Relaxed structures: P4/mmm K2PdCl4(001) on R-3m BaTiF6(10-10)

1 cell of K2PdCl4(001) on 1 of BaTiF6(10-10), with [010] along [0001]; the film is strained by +4.9% and +2.5% in the plane and −2.2% along its normal. The learned potential PET-MAD placed the film on the substrate, for up to three pairs of terminations. DFT then relaxed up to 6 Å on each side of the interface, with the rest of the substrate held and the rest of the film rigid, and the same atoms of each slab alone.

The interface (9 Ba, 20 Cl, 54 F, 10 K, 5 Pd and 9 Ti atoms), relaxed in r2SCAN+rVV10:
107
Lattice="7.1765 0 0 0 7.3458 0 0 0 53.76" pbc="T T F"
F 4.718 0.002 7.189
F 7.165 1.252 7.845
F 0.005 6.113 7.846
Ti 6.004 0.004 8.515
Ba 2.388 0.004 8.798
F 4.875 1.337 9.333
F 4.883 6.009 9.333
F 7.14 3.68 9.356
F 2.309 2.408 9.885
F 2.312 4.944 9.888
F 7.057 0.005 10.112
Ti 1.176 3.676 10.709
Ba 4.8 3.675 10.768
F 2.444 0.002 11.434
F 0.134 2.379 11.549
F 0.132 4.972 11.549
F 4.696 1.285 12.158
F 2.383 3.676 12.165
F 4.697 6.062 12.158
Ti 3.585 0 12.931
Ba 7.161 0.002 12.85
F 4.849 3.673 13.54
F 2.457 1.294 13.66
F 2.457 6.052 13.66
F 7.111 2.379 14.287
F 7.111 4.967 14.287
F 4.719 0 14.407
Ba 2.392 3.673 15.034
Ti 5.981 3.673 15.034
F 0.065 0 15.661
F 4.849 2.379 15.781
F 4.849 4.967 15.781
F 2.327 1.294 16.408
F 2.327 6.052 16.408
F 7.111 3.673 16.528
Ti 1.196 0 17.155
Ba 4.784 0 17.155
F 2.457 3.673 17.781
F 0.065 1.294 17.901
F 0.065 6.052 17.901
F 4.719 2.379 18.528
F 4.719 4.967 18.528
F 2.327 0 18.648
Ba 0 3.673 19.275
Ti 3.588 3.673 19.275
F 4.849 0 19.902
F 2.457 2.379 20.022
F 2.457 4.967 20.022
F 7.111 1.294 20.649
F 7.111 6.052 20.649
F 4.719 3.673 20.769
Ba 2.39 0 21.405
Ti 5.981 0 21.396
F 4.849 1.296 22.124
F 4.85 6.05 22.123
F 0.006 3.673 22.153
F 2.262 2.381 22.741
F 2.262 4.964 22.741
F 7.071 0 22.91
Ba 4.791 3.673 23.471
Ti 1.224 3.672 23.583
F 2.55 7.345 24.045
F 0.141 2.405 24.46
F 0.141 4.94 24.46
F 4.694 1.349 24.921
F 2.515 3.672 24.92
F 4.694 5.996 24.92
Ti 3.542 -0.001 25.646
Ba 7.102 -0.001 25.744
F 2.345 1.271 26.278
F 2.345 6.074 26.278
F 4.688 7.345 27.062
K 2.135 3.673 27.46
Cl 0 1.646 28.663
Cl 7.176 5.699 28.663
Pd 1.589 7.345 29.122
Cl 3.169 1.646 29.496
Cl 3.166 5.697 29.5
K 5.343 7.342 30.955
K 1.501 3.661 31.198
Cl 3.291 1.587 33.091
Cl 0.017 1.65 33.096
Cl 3.228 5.615 33.093
Cl 7.129 5.682 33.094
Pd 1.622 7.306 33.094
K 1.625 3.635 35.053
K 5.207 7.306 35.054
Cl 3.291 1.587 37.013
Cl 0.017 1.65 37.018
Cl 3.228 5.615 37.015
Cl 7.129 5.682 37.016
Pd 1.622 7.306 37.016
K 1.625 3.635 38.975
K 5.207 7.306 38.977
Cl 3.291 1.587 40.935
Cl 0.017 1.65 40.94
Cl 3.228 5.615 40.937
Cl 7.129 5.682 40.938
Pd 1.622 7.306 40.938
K 5.208 7.311 42.828
K 1.621 3.635 43
Pd 1.621 7.305 44.816
Cl 3.263 1.601 44.865
Cl 7.159 1.604 44.877
Cl 3.264 5.659 44.866
Cl 7.15 5.665 44.863
K 5.208 7.305 46.513

The strained slab of P4/mmm K2PdCl4(001) alone (20 Cl, 10 K and 5 Pd atoms), relaxed in r2SCAN+rVV10:
35
Lattice="7.1765 0 0 0 7.3458 0 0 0 32" pbc="T T F"
K 1.591 3.65 6.525
Cl 3.222 1.635 8.12
Cl 7.146 1.629 8.118
Cl 3.223 5.653 8.125
Cl 7.147 5.655 8.13
Pd 1.598 7.316 8.174
K 5.185 7.317 9.991
K 1.599 3.635 10.176
Cl 3.263 1.591 12.053
Cl 7.166 1.655 12.058
Cl 3.2 5.62 12.055
Cl 7.101 5.686 12.056
Pd 1.594 7.311 12.056
K 1.597 3.639 14.015
K 5.18 7.311 14.017
Cl 3.263 1.591 15.975
Cl 7.166 1.655 15.98
Cl 3.2 5.62 15.977
Cl 7.101 5.686 15.978
Pd 1.594 7.311 15.978
K 1.597 3.639 17.937
K 5.18 7.311 17.939
Cl 3.263 1.591 19.897
Cl 7.166 1.655 19.902
Cl 3.2 5.62 19.899
Cl 7.101 5.686 19.9
Pd 1.594 7.311 19.9
K 5.18 7.315 21.79
K 1.593 3.639 21.962
Cl 3.236 1.605 23.827
Cl 7.131 1.609 23.839
Cl 3.236 5.664 23.829
Cl 7.122 5.67 23.825
Pd 1.593 7.309 23.778
K 5.18 7.31 25.475
